Relaxed structures: WS2 on Bi2Te3

In the stack, the two sheets are strained by up to about 3% to share a cell.

The stack (Bi14S26Te21W13), relaxed in r2SCAN+rVV10:
74
Lattice="11.5026 0 0 -5.7513 9.9616 0 0 0 28.228" pbc="T T F"
Te 0 0 6.99
Te 7.395 1.423 6.99
Te 3.287 2.846 6.99
Te -0.822 4.27 6.99
Te 6.573 5.692 6.991
Te 2.464 7.115 6.99
Te -1.643 8.538 6.99
Bi 4.928 0.948 8.717
Bi 0.822 2.371 8.717
Bi 8.217 3.794 8.717
Bi 4.108 5.219 8.717
Bi 0 6.641 8.719
Bi -4.107 8.065 8.717
Bi 3.286 9.487 8.717
Te 2.466 0.475 10.776
Te 9.859 1.897 10.777
Te 5.752 3.32 10.779
Te 1.642 4.745 10.778
Te -2.464 6.167 10.779
Te 4.929 7.588 10.778
Te 0.822 9.012 10.779
Bi 0 0 12.837
Bi 7.395 1.426 12.836
Bi 3.288 2.845 12.837
Bi -0.823 4.268 12.836
Bi 6.573 5.691 12.837
Bi 2.467 7.115 12.834
Bi -1.646 8.538 12.835
Te 4.928 0.956 14.566
Te 0.82 2.368 14.571
Te 8.214 3.795 14.57
Te 4.113 5.212 14.566
Te -0.005 6.638 14.557
Te -4.111 8.066 14.57
Te 3.294 9.49 14.564
S 2.08 0.68 18.102
S 10.483 1.447 18.102
S 7.387 2.21 18.101
S 4.291 2.981 18.1
S 1.196 3.752 18.108
S -1.897 4.515 18.104
S 6.504 5.28 18.098
S 3.403 6.05 18.113
S 0.315 6.814 18.124
S -2.781 7.575 18.107
S 5.616 8.344 18.103
S 2.516 9.106 18.118
S -0.573 9.87 18.114
W 0.31 0.17 19.66
W 8.715 0.936 19.664
W 5.617 1.702 19.662
W 2.522 2.469 19.66
W -0.574 3.235 19.662
W 7.832 4.001 19.658
W 4.734 4.769 19.66
W 1.638 5.533 19.673
W -1.458 6.3 19.67
W 6.946 7.066 19.66
W 3.849 7.834 19.669
W 0.752 8.6 19.678
W -2.345 9.365 19.665
S 2.078 0.682 21.219
S 10.486 1.447 21.219
S 7.388 2.215 21.218
S 4.291 2.98 21.217
S 1.194 3.743 21.223
S -1.902 4.51 21.221
S 6.505 5.277 21.217
S 3.41 6.044 21.225
S 0.311 6.81 21.23
S -2.79 7.576 21.223
S 5.621 8.345 21.22
S 2.524 9.112 21.228
S -0.578 9.88 21.227
